Relaxed structures: Fm-3m NaCl(100) on Cmcm MgTi2O5(001)

5 cells of NaCl(100) on 4 of MgTi2O5(001), with [011] along [100]; the film is strained by −1.1% and −4.9% in the plane and +1.3% along its normal. The learned potential PET-MAD placed the film on the substrate, for up to three pairs of terminations. DFT then relaxed up to 6 Å on each side of the interface, with the rest of the substrate held and the rest of the film rigid, and the same atoms of each slab alone.

The interface (35 Cl, 16 Mg, 35 Na, 80 O and 32 Ti atoms), relaxed in r2SCAN+rVV10:
198
Lattice="3.7316 0 0 0 19.4103 0 0 0 51.2" pbc="T T F"
O 1.865 4.427 6.61
O 3.731 9.279 6.61
O 1.865 14.132 6.61
O 3.731 18.984 6.61
O 1.866 1.772 7.09
O 0 6.624 7.09
O 1.866 11.477 7.09
O 0 16.329 7.09
Ti 3.73 1.22 7.26
Ti 1.864 6.073 7.26
Ti 3.73 10.925 7.26
Ti 1.864 15.778 7.26
Ti 1.864 3.481 8.273
Ti 3.73 8.333 8.273
Ti 1.864 13.186 8.273
Ti 3.73 18.038 8.273
O 0 3.031 8.35
O 1.866 7.883 8.35
O 0 12.736 8.35
O 1.866 17.588 8.35
O 3.73 0.427 8.898
O 1.865 5.279 8.898
O 3.73 10.132 8.898
O 1.865 14.984 8.898
O 1.866 2.743 10.204
O 0 7.596 10.204
O 1.866 12.448 10.204
O 0 17.301 10.204
Mg 3.731 1.929 10.256
Mg 1.865 6.782 10.256
Mg 3.731 11.634 10.256
Mg 1.865 16.487 10.256
O 0 0.456 11.58
O 1.866 5.309 11.58
O 0 10.161 11.58
O 1.866 15.014 11.58
Ti 1.866 3.56 12.046
Ti 0 8.412 12.046
Ti 1.866 13.265 12.046
Ti 0 18.117 12.046
O 0 3.044 12.09
O 1.866 7.897 12.09
O 0 12.749 12.09
O 1.866 17.602 12.09
O 1.866 1.808 13.335
O 0 6.661 13.335
O 1.866 11.513 13.335
O 0 16.366 13.335
Ti 0 1.293 13.379
Ti 1.866 6.145 13.379
Ti 0 10.998 13.379
Ti 1.866 15.85 13.379
O 1.866 4.396 13.845
O 0 9.249 13.845
O 1.866 14.102 13.845
O 0 18.954 13.845
O 0 2.116 15.205
Mg 1.866 2.945 15.205
O 1.866 6.968 15.205
Mg 0 7.798 15.205
O 0 11.821 15.205
Mg 1.866 12.65 15.205
O 1.866 16.674 15.205
Mg 0 17.503 15.205
O 1.866 4.396 16.565
O 0 9.249 16.565
O 1.866 14.102 16.565
O 0 18.954 16.565
Ti 0 1.293 17.031
Ti 1.866 6.145 17.031
Ti 0 10.998 17.031
Ti 1.866 15.85 17.031
O 1.866 1.808 17.075
O 0 6.661 17.075
O 1.866 11.513 17.075
O 0 16.366 17.075
O 0 3.044 18.32
O 1.866 7.897 18.32
O 0 12.749 18.32
O 1.866 17.602 18.32
Ti 1.866 3.56 18.363
Ti 0 8.412 18.363
Ti 1.866 13.265 18.363
Ti 0 18.117 18.363
O 0 0.456 18.829
O 1.866 5.309 18.829
O 0 10.161 18.829
O 1.866 15.014 18.829
Mg 3.702 1.894 20.198
O 1.834 2.737 20.189
Mg 1.889 6.755 20.203
O 0.025 7.598 20.199
Mg 3.717 11.61 20.214
O 1.849 12.456 20.194
Mg 1.889 16.456 20.21
O 0.025 17.299 20.19
O 3.659 0.438 21.543
O 1.914 5.285 21.548
O 3.693 10.14 21.566
O 1.931 15.016 21.573
Ti 1.822 3.555 21.986
Ti 0.035 8.422 22.005
Ti 1.851 13.301 21.998
Ti 0.028 18.125 21.996
O 3.672 3.061 22.056
O 1.914 7.908 22.076
O 3.701 12.773 22.07
O 1.911 17.617 22.074
O 1.751 1.799 23.236
O 0.093 6.631 23.245
O 1.793 11.479 23.241
O 0.098 16.369 23.287
Ti 3.618 1.3 23.372
Ti 1.957 6.137 23.361
Ti 3.659 11.011 23.398
Ti 1.963 15.888 23.441
O 0.013 18.979 23.847
O 1.841 4.402 23.873
O 0.024 9.26 23.908
O 1.86 14.135 23.884
Mg 1.659 2.85 25.003
Mg 0.17 7.669 25.006
Mg 1.73 12.55 24.959
Mg 0.182 17.485 25.04
O 3.531 2.124 25.102
O 2.034 6.961 25.1
O 3.6 11.951 25.056
O 2.038 16.783 25.137
Na 2.495 5.732 27.078
Na 3.025 1.513 27.343
Cl 1.181 3.539 27.449
Cl 0.653 18.723 27.359
Na 2.465 16.789 27.56
Cl 0.565 7.589 27.653
Cl 0.707 14.918 27.673
Na 2.573 9.481 27.814
Cl 0.814 11.293 27.904
Na 2.669 13.123 27.989
Cl 2.68 1.516 30.283
Na 0.813 3.493 30.347
Cl 2.661 5.419 30.395
Cl 2.637 17.055 30.431
Na 0.789 18.983 30.359
Na 0.776 7.332 30.493
Na 0.769 15.125 30.493
Cl 2.635 9.281 30.557
Na 0.774 11.228 30.607
Cl 2.639 13.187 30.633
Na 2.651 1.535 33.306
Cl 0.785 3.476 33.306
Na 2.651 5.417 33.306
Cl 0.785 7.358 33.306
Na 2.651 9.299 33.306
Cl 0.785 11.24 33.306
Na 2.651 13.181 33.306
Cl 0.785 15.122 33.306
Na 2.651 17.063 33.306
Cl 0.785 19.004 33.306
Cl 2.651 1.535 36.118
Na 0.785 3.476 36.118
Cl 2.651 5.417 36.118
Na 0.785 7.358 36.118
Cl 2.651 9.299 36.118
Na 0.785 11.24 36.118
Cl 2.651 13.181 36.118
Na 0.785 15.122 36.118
Cl 2.651 17.063 36.118
Na 0.785 19.004 36.118
Na 2.651 1.535 38.931
Cl 0.785 3.476 38.931
Na 2.651 5.417 38.931
Cl 0.785 7.358 38.931
Na 2.651 9.299 38.931
Cl 0.785 11.24 38.931
Na 2.651 13.181 38.931
Cl 0.785 15.122 38.931
Na 2.651 17.063 38.931
Cl 0.785 19.004 38.931
Cl 2.657 1.535 41.73
Cl 2.657 5.417 41.73
Cl 2.657 9.299 41.73
Cl 2.657 13.181 41.73
Cl 2.657 17.063 41.73
Na 0.795 3.479 41.761
Na 0.795 7.361 41.761
Na 0.795 11.243 41.761
Na 0.795 15.125 41.761
Na 0.795 19.007 41.761
Na 2.655 1.533 44.496
Na 2.655 5.415 44.496
Na 2.655 9.297 44.496
Na 2.655 13.18 44.496
Na 2.655 17.062 44.496
Cl 0.789 3.474 44.614
Cl 0.789 7.356 44.614
Cl 0.789 11.238 44.614
Cl 0.789 15.12 44.614
Cl 0.789 19.002 44.614

The strained slab of Fm-3m NaCl(100) alone (35 Cl and 35 Na atoms), relaxed in r2SCAN+rVV10:
70
Lattice="3.7316 0 0 0 19.4103 0 0 0 30.24" pbc="T T F"
Cl 0.803 3.493 6.634
Cl 0.801 7.376 6.636
Cl 0.797 11.259 6.626
Cl 0.797 15.141 6.629
Cl 0.796 19.025 6.63
Na 2.663 9.32 6.749
Na 2.665 13.203 6.748
Na 2.661 1.558 6.752
Na 2.668 5.436 6.753
Na 2.665 17.083 6.75
Cl 2.663 1.554 9.509
Na 0.795 3.49 9.471
Cl 2.659 5.434 9.51
Na 0.791 7.375 9.467
Cl 2.658 9.317 9.507
Na 0.793 11.257 9.468
Cl 2.66 13.199 9.506
Na 0.792 15.142 9.466
Cl 2.659 17.083 9.505
Na 0.796 19.024 9.464
Na 2.656 1.554 12.305
Cl 0.79 3.494 12.305
Na 2.656 5.436 12.305
Cl 0.79 7.377 12.305
Na 2.656 9.318 12.305
Cl 0.79 11.259 12.305
Na 2.656 13.2 12.305
Cl 0.79 15.141 12.305
Na 2.656 17.082 12.305
Cl 0.79 19.023 12.305
Cl 2.656 1.554 15.118
Na 0.79 3.494 15.118
Cl 2.656 5.436 15.118
Na 0.79 7.377 15.118
Cl 2.656 9.318 15.118
Na 0.79 11.259 15.118
Cl 2.656 13.2 15.118
Na 0.79 15.141 15.118
Cl 2.656 17.082 15.118
Na 0.79 19.023 15.118
Na 2.656 1.554 17.931
Cl 0.79 3.494 17.931
Na 2.656 5.436 17.931
Cl 0.79 7.377 17.931
Na 2.656 9.318 17.931
Cl 0.79 11.259 17.931
Na 2.656 13.2 17.931
Cl 0.79 15.141 17.931
Na 2.656 17.082 17.931
Cl 0.79 19.023 17.931
Cl 2.662 1.554 20.729
Cl 2.662 5.436 20.729
Cl 2.662 9.318 20.729
Cl 2.662 13.2 20.729
Cl 2.662 17.082 20.729
Na 0.8 3.498 20.76
Na 0.8 7.38 20.76
Na 0.8 11.262 20.76
Na 0.8 15.144 20.76
Na 0.8 19.026 20.76
Na 2.66 1.552 23.495
Na 2.66 5.434 23.495
Na 2.66 9.316 23.495
Na 2.66 13.198 23.495
Na 2.66 17.08 23.495
Cl 0.794 3.492 23.614
Cl 0.794 7.374 23.614
Cl 0.794 11.257 23.614
Cl 0.794 15.139 23.614
Cl 0.794 19.021 23.614

The interface (35 Cl, 16 Mg, 35 Na, 80 O and 32 Ti atoms), relaxed in r2SCAN+rVV10:
198
Lattice="3.7316 0 0 0 19.4103 0 0 0 51.2" pbc="T T F"
O 1.867 2.626 6.642
O 0.001 7.479 6.642
O 1.867 12.331 6.642
O 0.001 17.184 6.642
Mg 3.731 2.023 6.766
Mg 1.865 6.875 6.766
Mg 3.731 11.728 6.766
Mg 1.865 16.58 6.766
O 3.73 0.435 7.858
O 1.864 5.288 7.858
O 3.73 10.14 7.858
O 1.864 14.993 7.858
Ti 1.865 3.538 8.336
Ti 3.731 8.39 8.336
Ti 1.865 13.243 8.336
Ti 3.731 18.095 8.336
O 3.73 3.073 8.492
O 1.864 7.925 8.492
O 3.73 12.778 8.492
O 1.864 17.631 8.492
Ti 0.002 1.262 9.736
O 1.865 1.778 9.669
Ti 1.868 6.115 9.736
O 3.731 6.631 9.669
Ti 0.002 10.968 9.736
O 1.865 11.483 9.669
Ti 1.868 15.82 9.736
O 3.731 16.336 9.669
O 1.866 4.399 10.18
O 0.001 9.252 10.18
O 1.866 14.105 10.18
O 0.001 18.957 10.18
O 0 2.116 11.54
Mg 1.866 2.945 11.54
O 1.866 6.968 11.54
Mg 0 7.798 11.54
O 0 11.821 11.54
Mg 1.866 12.65 11.54
O 1.866 16.674 11.54
Mg 0 17.503 11.54
O 1.866 4.396 12.9
O 0 9.249 12.9
O 1.866 14.102 12.9
O 0 18.954 12.9
Ti 0 1.293 13.366
O 1.866 1.808 13.41
Ti 1.866 6.145 13.366
O 0 6.661 13.41
Ti 0 10.998 13.366
O 1.866 11.513 13.41
Ti 1.866 15.85 13.366
O 0 16.366 13.41
O 0 3.044 14.655
Ti 1.866 3.56 14.699
O 1.866 7.897 14.655
Ti 0 8.412 14.699
O 0 12.749 14.655
Ti 1.866 13.265 14.699
O 1.866 17.602 14.655
Ti 0 18.117 14.699
O 0 0.456 15.165
O 1.866 5.309 15.165
O 0 10.161 15.165
O 1.866 15.014 15.165
Mg 0 1.907 16.525
O 1.866 2.737 16.525
Mg 1.866 6.76 16.525
O 0 7.589 16.525
Mg 0 11.613 16.525
O 1.866 12.442 16.525
Mg 1.866 16.465 16.525
O 0 17.294 16.525
O 0 0.456 17.885
O 1.866 5.309 17.885
O 0 10.161 17.885
O 1.866 15.014 17.885
O 0 3.044 18.395
Ti 1.866 3.56 18.351
O 1.866 7.897 18.395
Ti 0 8.412 18.351
O 0 12.749 18.395
Ti 1.866 13.265 18.351
O 1.866 17.602 18.395
Ti 0 18.117 18.351
O 1.866 1.808 19.64
O 0 6.661 19.64
O 1.866 11.513 19.64
O 0 16.366 19.64
Ti 0 1.293 19.683
Ti 1.866 6.145 19.683
Ti 0 10.998 19.683
Ti 1.866 15.85 19.683
O 1.866 4.396 20.15
O 0 9.249 20.15
O 1.866 14.102 20.15
O 0 18.954 20.15
O 3.696 2.119 21.495
Mg 1.831 2.935 21.473
O 1.883 6.956 21.509
Mg 0.016 7.776 21.474
O 3.727 11.794 21.529
Mg 1.862 12.611 21.475
O 1.892 16.668 21.541
Mg 0.026 17.5 21.505
O 1.782 4.412 22.832
O 0.063 9.252 22.839
O 1.863 14.145 22.814
O 0.054 18.975 22.88
O 1.803 1.809 23.334
O 0.025 6.636 23.346
Ti 3.668 1.376 23.374
Ti 1.891 6.179 23.396
O 1.862 11.502 23.388
Ti 1.913 15.958 23.447
O 0.046 16.401 23.422
Ti 3.726 11.013 23.459
Ti 1.861 13.339 24.43
O 3.635 3.101 24.493
Ti 1.776 3.602 24.513
Ti 0.048 8.402 24.496
O 1.914 7.917 24.552
O 3.729 12.784 24.616
O 1.932 17.658 24.646
Ti 0.052 18.243 24.59
O 3.636 0.53 25.103
O 1.9 5.277 25.105
O 3.675 10.066 25.129
O 1.935 14.986 25.109
Cl 0.318 7.344 27.113
Na 2.243 16.192 27.103
Na 2.975 1.022 27.248
Cl 1.251 2.982 27.17
Na 2.281 5.423 27.335
Na 2.27 9.28 27.332
Cl 0.385 18.071 27.309
Cl 0.452 10.97 27.943
Cl 0.406 14.532 27.851
Na 2.308 12.758 28.037
Cl 2.479 1.102 30.177
Na 0.611 3.048 30.234
Cl 2.444 5.036 30.174
Na 0.56 18.51 30.31
Na 0.535 6.996 30.425
Cl 2.384 8.852 30.438
Na 0.521 14.737 30.524
Cl 2.399 16.657 30.485
Na 0.514 10.817 30.572
Cl 2.378 12.768 30.662
Na 2.41 1.117 33.273
Cl 0.545 3.058 33.273
Na 2.41 4.999 33.273
Cl 0.545 6.94 33.273
Na 2.41 8.881 33.273
Cl 0.545 10.822 33.273
Na 2.41 12.763 33.273
Cl 0.545 14.704 33.273
Na 2.41 16.645 33.273
Cl 0.545 18.586 33.273
Cl 2.41 1.117 36.086
Na 0.545 3.058 36.086
Cl 2.41 4.999 36.086
Na 0.545 6.94 36.086
Cl 2.41 8.881 36.086
Na 0.545 10.822 36.086
Cl 2.41 12.763 36.086
Na 0.545 14.704 36.086
Cl 2.41 16.645 36.086
Na 0.545 18.586 36.086
Na 2.41 1.117 38.899
Cl 0.545 3.058 38.899
Na 2.41 4.999 38.899
Cl 0.545 6.94 38.899
Na 2.41 8.881 38.899
Cl 0.545 10.822 38.899
Na 2.41 12.763 38.899
Cl 0.545 14.704 38.899
Na 2.41 16.645 38.899
Cl 0.545 18.586 38.899
Cl 2.416 1.117 41.697
Na 0.554 3.062 41.729
Cl 2.416 4.999 41.697
Na 0.554 6.944 41.729
Cl 2.416 8.882 41.697
Na 0.554 10.826 41.729
Cl 2.416 12.764 41.697
Na 0.554 14.708 41.729
Cl 2.416 16.646 41.697
Na 0.554 18.59 41.729
Na 2.414 1.116 44.464
Na 2.414 4.998 44.464
Na 2.414 8.88 44.464
Na 2.414 12.762 44.464
Na 2.414 16.644 44.464
Cl 0.548 3.056 44.582
Cl 0.548 6.938 44.582
Cl 0.548 10.82 44.582
Cl 0.548 14.702 44.582
Cl 0.548 18.584 44.582
